Relaxed structures: P63/mmc V2AlC(0001) on P63/mmc Cr2AlC(0001)

7 cells of V2AlC(0001) on 7 of Cr2AlC(0001), with [4-510] along [5-4-10]; the film is strained by −1.9% and −1.9% in the plane and +1.1% along its normal. The learned potential PET-MAD placed the film on the substrate, for up to three pairs of terminations. DFT then relaxed up to 6 Å on each side of the interface, with the rest of the substrate held and the rest of the film rigid, and the same atoms of each slab alone.

The interface (28 Al, 28 C, 28 Cr and 28 V atoms), relaxed in r2SCAN+rVV10:
112
Lattice="-1.4121 7.3376 0 -5.6485 -4.8917 0 0 0 38.4" pbc="T T F"
Al -5.653 -3.255 7.2
Al -4.241 -0.809 7.2
Al -1.417 -0.809 7.2
Al -5.653 1.637 7.2
Al -2.829 1.637 7.2
Al -4.241 4.082 7.2
Al -1.417 4.082 7.2
Cr -5.649 -1.628 9.376
Cr -2.824 -1.628 9.376
Cr -4.237 0.818 9.376
Cr -1.412 0.818 9.376
Cr -5.649 3.264 9.376
Cr -2.824 3.264 9.376
Cr -1.412 5.71 9.376
C -4.236 -2.442 10.433
C -5.649 0.004 10.433
C -2.824 0.004 10.433
C 0 0.004 10.433
C -4.236 2.45 10.433
C -1.412 2.45 10.433
C -2.824 4.895 10.433
Cr -5.647 -3.259 11.515
Cr -4.235 -0.813 11.515
Cr -1.411 -0.813 11.515
Cr -5.647 1.633 11.515
Cr -2.823 1.633 11.515
Cr -4.235 4.079 11.515
Cr -1.411 4.079 11.515
Al -5.645 -1.625 13.595
Al -2.819 -1.632 13.599
Al -4.235 0.821 13.595
Al -1.411 0.821 13.602
Al -5.643 3.272 13.599
Al -2.83 3.266 13.599
Al -1.411 5.712 13.595
Cr -5.655 -3.24 15.683
Cr -4.22 -0.806 15.686
Cr -1.396 -0.812 15.683
Cr -5.656 1.647 15.687
Cr -2.835 1.623 15.685
Cr -4.236 4.08 15.718
Cr -1.415 4.067 15.685
C -5.647 0.007 16.708
C -5.646 -4.883 16.758
C -4.226 -2.402 16.768
C -2.822 0.002 16.762
C -4.274 2.441 16.772
C -1.413 2.453 16.759
C -2.794 4.868 16.765
Cr -5.654 -1.583 17.834
Cr -2.742 -1.614 17.823
Cr -4.263 0.792 17.84
Cr -1.412 0.823 17.831
Cr -2.849 3.191 17.827
Cr -5.701 3.328 17.824
Cr -1.378 5.7 17.832
V -6.043 -2.787 19.976
V -3.51 -1.711 19.998
V -0.831 -0.66 19.973
V -3.007 1.106 19.977
V -5.196 2.768 20
V -2.588 3.953 19.997
V -5.649 0.035 20.066
C -5.43 -4.293 21.135
C -2.443 -0.432 21.133
C -2.008 2.388 21.136
C -4.236 4.115 21.13
C -5.072 -1.487 21.196
C -4.617 1.298 21.196
C -1.608 5.19 21.197
V -4.437 -3.008 22.296
V -4.023 -0.206 22.312
V -1.411 0.85 22.28
V -6.25 1.563 22.311
V -3.617 2.608 22.298
V -1.022 3.642 22.311
V -3.242 5.401 22.297
Al -6.051 -2.759 24.469
Al -3.428 -1.711 24.469
Al -0.806 -0.663 24.469
Al -5.647 0.036 24.469
Al -3.025 1.085 24.469
Al -5.244 2.831 24.469
Al -2.621 3.88 24.469
V -4.438 -2.991 26.63
V -4.035 -0.196 26.63
V -1.412 0.852 26.63
V -6.253 1.551 26.63
V -3.631 2.599 26.63
V -1.008 3.647 26.63
V -3.228 5.394 26.63
C -5.447 -4.273 27.784
C -5.043 -1.477 27.784
C -2.421 -0.429 27.784
C -4.64 1.318 27.784
C -2.017 2.366 27.784
C -4.237 4.113 27.784
C -1.614 5.161 27.784
V -6.05 -2.758 28.924
V -3.427 -1.709 28.924
V -0.805 -0.661 28.924
V -5.646 0.038 28.924
V -3.024 1.086 28.924
V -5.243 2.833 28.924
V -2.62 3.881 28.924
Al -4.435 -2.986 31.135
Al -4.032 -0.191 31.135
Al -1.409 0.857 31.135
Al -6.251 1.556 31.135
Al -3.628 2.604 31.135
Al -1.006 3.653 31.135
Al -3.225 5.4 31.135

The strained slab of P63/mmc V2AlC(0001) alone (14 Al, 14 C and 28 V atoms), relaxed in r2SCAN+rVV10:
56
Lattice="-1.4121 7.3376 0 -5.6485 -4.8917 0 0 0 25.6" pbc="T T F"
V -6.053 -2.754 7.257
V -3.43 -1.705 7.257
V -0.808 -0.656 7.258
V -5.651 0.042 7.257
V -3.028 1.09 7.257
V -5.247 2.838 7.257
V -2.624 3.886 7.257
C -5.447 -4.265 8.335
C -5.044 -1.47 8.333
C -2.422 -0.422 8.335
C -4.641 1.325 8.334
C -2.018 2.374 8.334
C -4.237 4.121 8.334
C -1.615 5.169 8.334
V -4.438 -2.981 9.501
V -4.035 -0.186 9.5
V -1.413 0.862 9.501
V -6.254 1.561 9.501
V -3.631 2.609 9.5
V -1.009 3.657 9.5
V -3.228 5.404 9.501
Al -6.052 -2.75 11.679
Al -3.43 -1.702 11.679
Al -0.807 -0.654 11.679
Al -5.649 0.045 11.679
Al -3.026 1.093 11.679
Al -5.245 2.84 11.679
Al -2.623 3.889 11.679
V -4.44 -2.983 13.84
V -4.036 -0.187 13.84
V -1.414 0.861 13.84
V -6.255 1.56 13.84
V -3.633 2.608 13.84
V -1.01 3.656 13.84
V -3.229 5.403 13.84
C -5.449 -4.264 14.994
C -5.045 -1.469 14.994
C -2.423 -0.42 14.994
C -4.641 1.327 14.994
C -2.019 2.375 14.994
C -4.238 4.122 14.994
C -1.616 5.17 14.994
V -6.051 -2.749 16.134
V -3.429 -1.701 16.134
V -0.806 -0.652 16.134
V -5.648 0.046 16.134
V -3.026 1.095 16.134
V -5.245 2.842 16.134
V -2.622 3.89 16.134
Al -4.437 -2.977 18.345
Al -4.034 -0.182 18.345
Al -1.411 0.866 18.345
Al -6.253 1.565 18.345
Al -3.63 2.613 18.345
Al -1.008 3.661 18.345
Al -3.227 5.408 18.345

The interface (28 Al, 28 C, 28 Cr and 28 V atoms), relaxed in r2SCAN+rVV10:
112
Lattice="-1.4121 7.3376 0 -5.6485 -4.8917 0 0 0 38.4" pbc="T T F"
Cr -5.646 -3.261 7.208
Cr -4.234 -0.815 7.208
Cr -1.41 -0.815 7.208
Cr -5.646 1.631 7.208
Cr -2.822 1.631 7.208
Cr -4.234 4.077 7.208
Cr -1.41 4.077 7.208
C -5.647 -4.89 8.219
C -4.235 -2.445 8.219
C -5.647 0.001 8.219
C -2.823 0.001 8.219
C -4.235 2.447 8.219
C -1.411 2.447 8.219
C -2.823 4.893 8.219
Cr -5.645 -1.629 9.313
Cr -2.82 -1.629 9.313
Cr -4.232 0.816 9.313
Cr -1.408 0.816 9.313
Cr -5.645 3.262 9.313
Cr -2.82 3.262 9.313
Cr -1.408 5.708 9.313
Al -5.649 -3.261 11.412
Al -4.236 -0.815 11.412
Al -1.412 -0.815 11.412
Al -5.649 1.631 11.412
Al -2.824 1.631 11.412
Al -4.236 4.076 11.412
Al -1.412 4.076 11.412
Cr -5.649 -1.639 13.49
Cr -2.827 -1.626 13.495
Cr -4.23 0.819 13.495
Cr -1.411 0.808 13.496
Cr -5.649 3.262 13.495
Cr -2.83 3.268 13.49
Cr -1.402 5.71 13.49
C -4.251 -2.443 14.562
C -5.645 0.001 14.557
C -2.822 -0.001 14.577
C -7.055 2.431 14.565
C -1.412 2.442 14.556
C -4.227 2.457 14.563
C -2.825 4.892 14.557
Cr -5.657 -3.289 15.628
Cr -4.245 -0.815 15.62
Cr -1.404 -0.83 15.624
Cr -5.622 1.637 15.631
Cr -2.818 1.64 15.619
Cr -4.258 4.096 15.626
Cr -1.41 4.075 15.597
Al -5.767 -1.781 17.676
Al -2.889 3.452 17.668
Al -1.208 5.654 17.686
Al -2.844 -1.526 17.764
Al -4.15 0.786 17.766
Al -1.501 0.758 17.763
Al -5.658 3.262 17.75
V -0.215 1.12 20.015
V -5.142 1.763 20.01
V -4.659 4.521 20.017
V -5.463 -0.959 20.063
V -2.865 0.022 20.056
V -2.434 2.754 20.063
V -2.142 5.624 20.055
C -1.462 4.103 21.139
C -4.869 -2.514 21.156
C -2.293 -1.498 21.207
C -4.477 0.281 21.202
C -1.839 1.285 21.202
C -6.729 2.008 21.153
C -4.071 3.024 21.154
V -3.882 -1.262 22.331
V -1.25 -0.209 22.331
V -6.111 0.498 22.323
V -3.478 1.542 22.331
V -0.841 2.591 22.325
V -5.693 3.283 22.311
V -3.073 4.32 22.324
Al -3.274 -2.771 24.496
Al -5.492 -1.024 24.496
Al -2.87 0.024 24.496
Al -0.247 1.072 24.496
Al -5.089 1.771 24.496
Al -2.466 2.819 24.496
Al -2.063 5.614 24.496
V -3.88 -1.257 26.657
V -1.257 -0.209 26.657
V -6.099 0.49 26.657
V -3.476 1.538 26.657
V -0.854 2.587 26.657
V -5.695 3.285 26.657
V -3.073 4.334 26.657
C -4.889 -2.538 27.811
C -2.266 -1.49 27.811
C -4.485 0.257 27.811
C -1.863 1.305 27.811
C -6.704 2.004 27.811
C -4.082 3.052 27.811
C -1.459 4.101 27.811
V -3.273 -2.77 28.951
V -5.492 -1.023 28.951
V -2.869 0.025 28.951
V -0.247 1.073 28.951
V -5.088 1.772 28.951
V -2.466 2.821 28.951
V -2.062 5.616 28.951
Al -3.877 -1.251 31.162
Al -1.255 -0.203 31.162
Al -6.096 0.496 31.162
Al -3.474 1.544 31.162
Al -0.851 2.592 31.162
Al -5.693 3.291 31.162
Al -3.07 4.339 31.162
